Relaxed surfaces of Be5RhPdCu3 (R3m)

Miller indices refer to the conventional cell with roughly a = 3.8 Å, c = 23.2 Å. A slab's termination, or an adsorbate's site, needn't be the most stable one. Unless it was free, the lattice is the bulk crystal's, which may come from another functional.

A (11-20) slab with H added as an adsorbate (20 Be, 12 Cu, 1 H, 4 Pd and 4 Rh atoms), relaxed in r2SCAN with the first 20 atoms held:
41
Lattice="6.6638 0 0 2.2213 7.9013 0 0 0 20.111" pbc="T T F"
Be 6.647 0.056 5.893
Pd 6.678 7.089 5.933
Cu 2.201 0.797 5.952
Be 4.503 1.565 5.964
Rh 6.659 2.376 5.991
Be 2.163 3.21 6.015
Cu 4.448 3.979 5.999
Be 6.686 4.702 5.962
Cu 2.241 5.517 5.972
Be 4.454 6.291 5.955
Be 1.089 1.665 7.821
Rh 3.349 2.347 7.812
Be 5.602 3.123 7.842
Be 3.305 4.725 7.8
Be 7.738 6.282 7.808
Be 5.574 7.891 7.754
Cu 5.566 0.79 7.905
Cu 7.775 3.97 7.933
Cu 5.532 5.489 7.891
Pd 3.306 7.147 7.873
Cu 2.236 0.792 9.708
Cu 4.444 3.969 9.679
Cu 2.196 5.493 9.698
Pd 6.625 7.154 9.734
Be 4.417 1.663 9.777
Rh 6.669 2.338 9.801
Be 2.265 3.129 9.78
Be 6.652 4.723 9.815
Be 4.402 6.287 9.806
Be 2.227 7.893 9.868
Be 1.201 1.575 11.627
Rh 3.397 2.376 11.649
Be 5.535 3.252 11.58
Cu 1.148 3.962 11.603
Be 3.346 4.699 11.615
Cu 5.569 5.534 11.633
Be 7.787 6.265 11.62
Cu 5.553 0.797 11.695
Pd 3.332 7.085 11.675
Be 3.322 0.046 11.75
H 4.121 1.095 12.685

A (11-20) slab with H added as an adsorbate (20 Be, 12 Cu, 1 H, 4 Pd and 4 Rh atoms), relaxed in r2SCAN with the first 20 atoms held:
41
Lattice="6.6638 0 0 2.2213 7.9013 0 0 0 20.111" pbc="T T F"
Be 6.647 0.056 5.893
Pd 6.678 7.089 5.933
Cu 2.201 0.797 5.952
Be 4.503 1.565 5.964
Rh 6.659 2.376 5.991
Be 2.163 3.21 6.015
Cu 4.448 3.979 5.999
Be 6.686 4.702 5.962
Cu 2.241 5.517 5.972
Be 4.454 6.291 5.955
Be 1.089 1.665 7.821
Rh 3.349 2.347 7.812
Be 5.602 3.123 7.842
Be 3.305 4.725 7.8
Be 7.738 6.282 7.808
Be 5.574 7.891 7.754
Cu 5.566 0.79 7.905
Cu 7.775 3.97 7.933
Cu 5.532 5.489 7.891
Pd 3.306 7.147 7.873
Cu 2.232 0.8 9.704
Cu 4.453 3.968 9.687
Cu 2.194 5.492 9.705
Pd 6.631 7.162 9.745
Be 4.42 1.667 9.774
Rh 6.671 2.345 9.78
Be 2.271 3.138 9.774
Be 6.647 4.724 9.809
Be 4.393 6.281 9.811
Be 0.012 0 9.873
Be 1.173 1.57 11.619
Rh 3.35 2.315 11.649
Be 5.509 3.184 11.63
Cu 1.136 3.954 11.596
Be 3.331 4.692 11.618
Cu 5.559 5.499 11.625
Be 7.774 6.261 11.636
Be 3.288 0.004 11.705
Cu 5.532 0.782 11.695
Pd 3.326 7.084 11.692
H 4.796 2.097 12.655

A (11-20) slab with H added as an adsorbate (20 Be, 12 Cu, 1 H, 4 Pd and 4 Rh atoms), relaxed in r2SCAN with the first 20 atoms held:
41
Lattice="6.6638 0 0 2.2213 7.9013 0 0 0 20.111" pbc="T T F"
Be 6.647 0.056 5.893
Pd 6.678 7.089 5.933
Cu 2.201 0.797 5.952
Be 4.503 1.565 5.964
Rh 6.659 2.376 5.991
Be 2.163 3.21 6.015
Cu 4.448 3.979 5.999
Be 6.686 4.702 5.962
Cu 2.241 5.517 5.972
Be 4.454 6.291 5.955
Be 1.089 1.665 7.821
Rh 3.349 2.347 7.812
Be 5.602 3.123 7.842
Be 3.305 4.725 7.8
Be 7.738 6.282 7.808
Be 5.574 7.891 7.754
Cu 5.566 0.79 7.905
Cu 7.775 3.97 7.933
Cu 5.532 5.489 7.891
Pd 3.306 7.147 7.873
Cu 2.24 0.797 9.711
Be 2.261 3.134 9.749
Cu 4.448 3.978 9.655
Cu 2.2 5.472 9.728
Pd 6.65 7.155 9.728
Be 4.436 1.668 9.773
Rh 6.671 2.344 9.815
Be 6.632 4.723 9.8
Be 4.402 6.275 9.806
Be 2.256 7.886 9.859
Be 1.161 1.528 11.636
Rh 3.311 2.341 11.616
Be 5.449 3.234 11.62
Cu 7.757 3.979 11.605
Cu 5.592 5.549 11.612
Be 3.294 0.038 11.709
Cu 5.532 0.776 11.652
Be 3.39 4.664 11.658
Be 7.778 6.29 11.653
Pd 3.335 7.053 11.69
H 4.058 3.412 12.695

A (1 0 -1 10) slab (20 Be, 12 Cu, 4 Pd and 4 Rh atoms), relaxed in r2SCAN with the first 20 atoms held:
40
Lattice="3.8474 0 0 0 13.6302 0 0 0 20.2427" pbc="T T F"
Pd 0 4.149 9.111
Be 1.924 5.486 9.147
Cu 0 6.856 9.138
Be 1.924 8.245 9.101
Be 1.924 10.95 9.131
Be 1.924 0.028 9.156
Cu 0 1.379 9.173
Be 1.924 2.716 9.21
Rh 0 9.562 9.166
Cu 0 12.298 9.152
Pd 1.924 6.864 11.042
Be 0 10.96 11.033
Be 0 0.035 11.062
Cu 1.924 1.383 11.083
Be 0 2.743 11.088
Cu 1.924 4.094 11.104
Be 0 5.431 11.141
Be 0 8.201 11.078
Cu 1.924 9.571 11.069
Rh 1.924 12.277 11.097
Be 0 2.737 7.202
Be 0 5.568 7.163
Be 0 8.19 7.231
Pd 1.924 1.4 7.275
Cu 1.924 4.132 7.254
Rh 1.924 6.85 7.3
Cu 1.924 9.629 7.267
Be 0 10.96 7.291
Cu 1.924 12.279 7.302
Be 0 13.629 7.257
Rh 0 1.383 12.924
Cu 0 4.101 12.944
Cu 0 12.294 12.945
Be 1.924 0.059 12.986
Be 1.924 2.709 12.99
Be 1.924 5.459 12.956
Cu 0 6.795 12.97
Pd 0 9.543 12.954
Be 1.924 10.92 12.987
Be 1.924 8.179 13.064

A (1 0 -1 10) slab (20 Be, 12 Cu, 4 Pd and 4 Rh atoms), relaxed in r2SCAN with the first 20 atoms held:
40
Lattice="3.8474 0 0 0 13.6302 0 0 0 20.2427" pbc="T T F"
Be 0 5.568 5.913
Pd 1.924 1.4 6.025
Be 0 2.737 5.952
Cu 1.924 4.132 6.004
Be 0 8.19 5.981
Cu 1.924 9.629 6.017
Be 0 10.96 6.041
Be 0 13.629 6.007
Rh 1.924 6.85 6.05
Cu 1.924 12.279 6.052
Be 1.924 0.028 7.906
Cu 0 1.379 7.923
Pd 0 4.149 7.861
Be 1.924 5.486 7.897
Cu 0 6.856 7.888
Be 1.924 8.245 7.851
Rh 0 9.562 7.916
Be 1.924 10.95 7.881
Cu 0 12.298 7.902
Be 1.924 2.716 7.96
Be 0 0.041 9.836
Cu 1.924 1.363 9.765
Be 0 2.719 9.819
Cu 1.924 4.092 9.811
Pd 1.924 6.875 9.783
Cu 1.924 9.575 9.791
Rh 1.924 12.271 9.793
Be 0 5.449 9.859
Be 0 8.249 9.865
Be 0 10.892 9.854
Be 1.924 0.054 11.687
Rh 0 1.388 11.658
Be 1.924 2.706 11.688
Cu 0 4.103 11.655
Be 1.924 5.449 11.68
Cu 0 6.782 11.708
Be 1.924 10.937 11.699
Cu 0 12.295 11.681
Be 1.924 8.167 11.796
Pd 0 9.535 11.756

A (1 0 -1 10) slab with H added as an adsorbate (40 Be, 24 Cu, 1 H, 8 Pd and 8 Rh atoms), relaxed in r2SCAN with the first 40 atoms held:
81
Lattice="7.6947 0 0 0 13.6302 0 0 0 20.2427" pbc="T T F"
Be 0 5.568 5.913
Be 3.847 5.568 5.913
Pd 1.924 1.4 6.025
Pd 5.771 1.4 6.025
Be 0 2.737 5.952
Be 3.847 2.737 5.952
Cu 1.924 4.132 6.004
Cu 5.771 4.132 6.004
Be 0 8.19 5.981
Be 3.847 8.19 5.981
Cu 1.924 9.629 6.017
Cu 5.771 9.629 6.017
Be 0 10.96 6.041
Be 3.847 10.96 6.041
Be 0 13.629 6.007
Be 3.847 13.629 6.007
Rh 1.924 6.85 6.05
Rh 5.771 6.85 6.05
Cu 1.924 12.279 6.052
Cu 5.771 12.279 6.052
Be 1.924 0.028 7.906
Be 5.771 0.028 7.906
Cu 0 1.379 7.923
Cu 3.847 1.379 7.923
Pd 0 4.149 7.861
Pd 3.847 4.149 7.861
Be 1.924 5.486 7.897
Be 5.771 5.486 7.897
Cu 0 6.856 7.888
Cu 3.847 6.856 7.888
Be 1.924 8.245 7.851
Be 5.771 8.245 7.851
Rh 0 9.562 7.916
Rh 3.847 9.562 7.916
Be 1.924 10.95 7.881
Be 5.771 10.95 7.881
Cu 0 12.298 7.902
Cu 3.847 12.298 7.902
Be 1.924 2.716 7.96
Be 5.771 2.716 7.96
Be 0.002 0.035 9.827
Be 3.849 0.043 9.834
Cu 1.917 1.363 9.769
Cu 5.785 1.352 9.785
Be 0.008 2.718 9.837
Be 3.853 2.712 9.814
Cu 1.934 4.104 9.803
Cu 5.773 4.091 9.81
Pd 1.927 6.877 9.783
Pd 5.776 6.875 9.784
Cu 1.923 9.576 9.791
Cu 5.774 9.575 9.787
Be 3.847 10.896 9.849
Rh 1.916 12.279 9.806
Rh 5.769 12.277 9.791
Be 0.003 5.438 9.869
Be 3.853 5.453 9.857
Be 3.849 8.249 9.861
Be 0.003 8.253 9.87
Be 7.688 10.907 9.876
Cu 3.857 4.1 11.649
Be 1.975 0.052 11.693
Rh 0.04 1.334 11.701
Rh 3.857 1.391 11.651
Be 1.924 2.711 11.681
Be 5.799 2.699 11.692
Cu 0.011 4.08 11.662
Be 1.93 5.445 11.675
Be 5.785 5.442 11.678
Cu 0.006 6.781 11.703
Cu 3.855 6.78 11.705
Be 1.943 10.926 11.706
Be 5.771 10.927 11.692
Cu 0.017 12.288 11.717
Cu 3.863 12.292 11.673
Be 5.796 0.037 11.761
Be 1.93 8.171 11.788
Be 5.781 8.17 11.788
Pd 0.006 9.54 11.766
Pd 3.854 9.533 11.75
H 7.15 13.596 12.716

A (1 0 -1 10) slab with H added as an adsorbate (40 Be, 24 Cu, 1 H, 8 Pd and 8 Rh atoms), relaxed in r2SCAN with the first 40 atoms held:
81
Lattice="7.6947 0 0 0 13.6302 0 0 0 20.2427" pbc="T T F"
Be 1.924 8.179 5.929
Be 5.771 8.179 5.929
Be 1.924 0.059 6.007
Be 5.771 0.059 6.007
Be 1.924 2.709 6.003
Be 5.771 2.709 6.003
Cu 0 4.101 6.049
Cu 3.847 4.101 6.049
Be 1.924 5.459 6.037
Be 5.771 5.459 6.037
Cu 0 6.795 6.023
Cu 3.847 6.795 6.023
Pd 0 9.543 6.038
Pd 3.847 9.543 6.038
Be 1.924 10.92 6.005
Be 5.771 10.92 6.005
Cu 0 12.294 6.048
Cu 3.847 12.294 6.048
Rh 0 1.383 6.068
Rh 3.847 1.383 6.068
Be 0 0.035 7.931
Be 3.847 0.035 7.931
Cu 1.924 1.383 7.909
Cu 5.771 1.383 7.909
Be 0 2.743 7.905
Be 3.847 2.743 7.905
Cu 1.924 4.094 7.889
Cu 5.771 4.094 7.889
Be 0 5.431 7.851
Be 3.847 5.431 7.851
Be 0 8.201 7.914
Be 3.847 8.201 7.914
Cu 1.924 9.571 7.923
Cu 5.771 9.571 7.923
Rh 1.924 12.277 7.895
Rh 5.771 12.277 7.895
Pd 1.924 6.864 7.95
Pd 5.771 6.864 7.95
Be 0 10.96 7.96
Be 3.847 10.96 7.96
Be 1.926 0.032 9.826
Be 5.774 0.034 9.816
Cu 0.006 1.373 9.796
Cu 3.851 1.371 9.798
Pd 3.86 4.14 9.789
Pd 7.694 4.15 9.797
Cu 0.012 6.874 9.835
Cu 3.841 6.86 9.819
Rh 3.84 9.553 9.83
Rh 7.692 9.557 9.818
Be 1.918 10.92 9.849
Be 5.767 10.938 9.816
Cu 0.001 12.307 9.809
Cu 3.846 12.306 9.81
Be 1.927 2.721 9.86
Be 5.777 2.704 9.855
Be 1.926 5.536 9.916
Be 5.778 5.55 9.901
Be 1.924 8.224 9.899
Be 5.774 8.214 9.915
Pd 1.93 1.391 11.726
Pd 5.778 1.384 11.729
Be 0.015 2.757 11.732
Be 3.851 2.759 11.734
Cu 5.781 4.14 11.719
Cu 1.931 4.17 11.723
Rh 5.777 6.855 11.715
Be 3.896 8.208 11.749
Cu 1.933 9.633 11.747
Cu 5.788 9.642 11.704
Be 3.864 10.974 11.684
Be 7.691 10.977 11.676
Cu 1.928 12.27 11.674
Cu 5.776 12.274 11.658
Be 0.007 13.614 11.71
Be 3.854 13.611 11.71
Be 3.853 5.546 11.787
Be 0.023 5.578 11.79
Rh 1.974 6.913 11.756
Be 0.024 8.21 11.815
H 1.388 8.291 12.757
